Relaxed point defects in Al2SiBeN4 (I-4)

Each is one defect in a periodic cell, named by the atoms that it adds and removes. Nearby atoms may have rearranged, and its site needn't be the most stable one. Unless it was free, the lattice is the bulk crystal's, which may come from another functional.

One N vacancy (Al32Be16N63Si16, net moment 1 μB), relaxed in r2SCAN:
127
Lattice="0 -8.4498 -8.3865 -8.4498 0 -8.3865 0 8.4498 -8.3865" pbc="T T T"
N -7.405 -0.966 -21.993
Al -6.353 2.106 -20.97
N -7.488 -3.185 -19.937
N -5.186 -1.037 -19.928
N -7.481 1.029 -19.923
Al -6.333 -0.001 -18.862
Be -4.228 2.113 -18.864
Al -6.344 4.228 -18.869
N -7.378 -5.338 -17.848
N -5.295 -3.072 -17.815
N -7.372 -1.148 -17.809
N -3.142 -1.145 -17.809
N -5.3 1.146 -17.804
N -7.374 3.079 -17.804
Al -8.447 -4.22 -16.782
Si -6.334 -2.113 -16.775
Al -4.219 0 -16.77
Si -6.337 2.113 -16.77
Al -8.449 4.227 -16.769
Al -4.234 4.229 -16.775
Si -6.358 6.353 -16.757
Al -0.009 0.105 -16.661
N -5.371 -5.3 -15.75
N -3.084 -3.156 -15.742
N -7.301 -3.148 -15.744
N -5.37 -1.077 -15.74
N -1.167 -1.098 -15.725
N -7.304 1.077 -15.738
N -3.075 1.079 -15.736
N -5.374 3.151 -15.735
N -7.306 5.306 -15.726
Al -0.03 2.012 -14.756
Be -6.346 -4.243 -14.694
Be -2.121 -4.225 -14.679
Al -8.446 -2.114 -14.683
Al -4.231 -2.121 -14.678
Al -0.014 -2.113 -14.676
Be -6.337 0.001 -14.678
Be -2.111 -0.009 -14.671
Al -4.223 2.112 -14.677
Be -6.338 4.225 -14.674
Be -6.201 8.283 -14.505
N -7.429 -5.245 -13.663
N -5.265 -7.501 -13.616
N -3.202 -5.198 -13.616
N -5.273 -3.268 -13.619
N -1.043 -3.258 -13.612
N -7.416 -0.965 -13.62
N -3.204 -0.973 -13.609
N -1.053 0.948 -13.575
N -5.263 0.968 -13.617
N -7.416 3.263 -13.615
N -3.183 3.261 -13.619
N -5.254 5.195 -13.615
Si -8.447 -4.249 -12.605
Si -4.237 -4.228 -12.582
Si -0.006 -4.223 -12.582
Al -6.343 -2.114 -12.584
Al -2.125 -2.115 -12.577
Si -8.446 0.004 -12.582
Si -4.235 -0.002 -12.577
Si -0.01 0.001 -12.559
Al -6.335 2.116 -12.581
Al -2.113 2.111 -12.576
Si -4.214 4.226 -12.583
Al -6.33 6.321 -12.562
Si -4.207 8.443 -12.563
N -0.975 -5.254 -11.551
N -7.486 -3.2 -11.557
N -7.486 1.042 -11.55
N -5.184 3.197 -11.554
N -3.255 -7.414 -11.539
N -5.203 -5.267 -11.548
N -3.275 -3.192 -11.542
N -5.208 -1.034 -11.539
N -0.969 -1.047 -11.538
N -3.263 1.035 -11.549
N -0.96 3.186 -11.549
N -3.249 5.262 -11.547
Be -0.003 -6.325 -10.493
Al -2.121 -4.224 -10.483
Be -4.241 -2.105 -10.482
Be -0.006 -2.114 -10.481
Al -6.351 0.015 -10.47
Al -2.119 0.001 -10.485
Be -4.211 2.116 -10.499
Be 0 2.112 -10.481
Al -6.328 4.239 -10.497
Al -2.099 4.227 -10.487
Be -4.213 6.339 -10.479
Be -0.012 6.353 -10.468
N -5.266 1.159 -9.46
N -1.071 -7.28 -9.434
N -3.157 -5.369 -9.421
N -5.321 -3.061 -9.411
N -1.083 -3.074 -9.426
N -7.386 -1.088 -9.359
N -3.158 -1.144 -9.419
N -1.078 1.145 -9.423
N -3.138 3.082 -9.429
N -1.069 5.374 -9.423
Si -2.107 -6.333 -8.385
Si -2.115 -2.11 -8.391
Al -4.228 0.017 -8.392
Al 0 0 -8.388
Si -6.346 2.114 -8.43
Si -2.111 2.115 -8.389
Al -4.223 4.224 -8.397
Si -2.112 6.334 -8.384
N -1.15 -5.282 -7.361
N -3.082 -3.145 -7.357
N -1.148 -1.076 -7.354
N -3.078 1.079 -7.352
N -1.147 3.149 -7.35
N -5.382 -1.055 -7.323
Be -2.102 -4.226 -6.294
Al -4.206 -2.12 -6.284
Be -2.107 0.003 -6.292
Al -4.233 2.113 -6.303
Al 0 2.113 -6.289
N -1.029 -3.263 -5.237
N -3.181 -0.967 -5.223
N -1.037 0.967 -5.23
Al -2.096 -2.116 -4.191
Al -2.115 2.114 -4.195
N -0.957 -1.034 -3.156
Al -2.094 0.003 -2.086
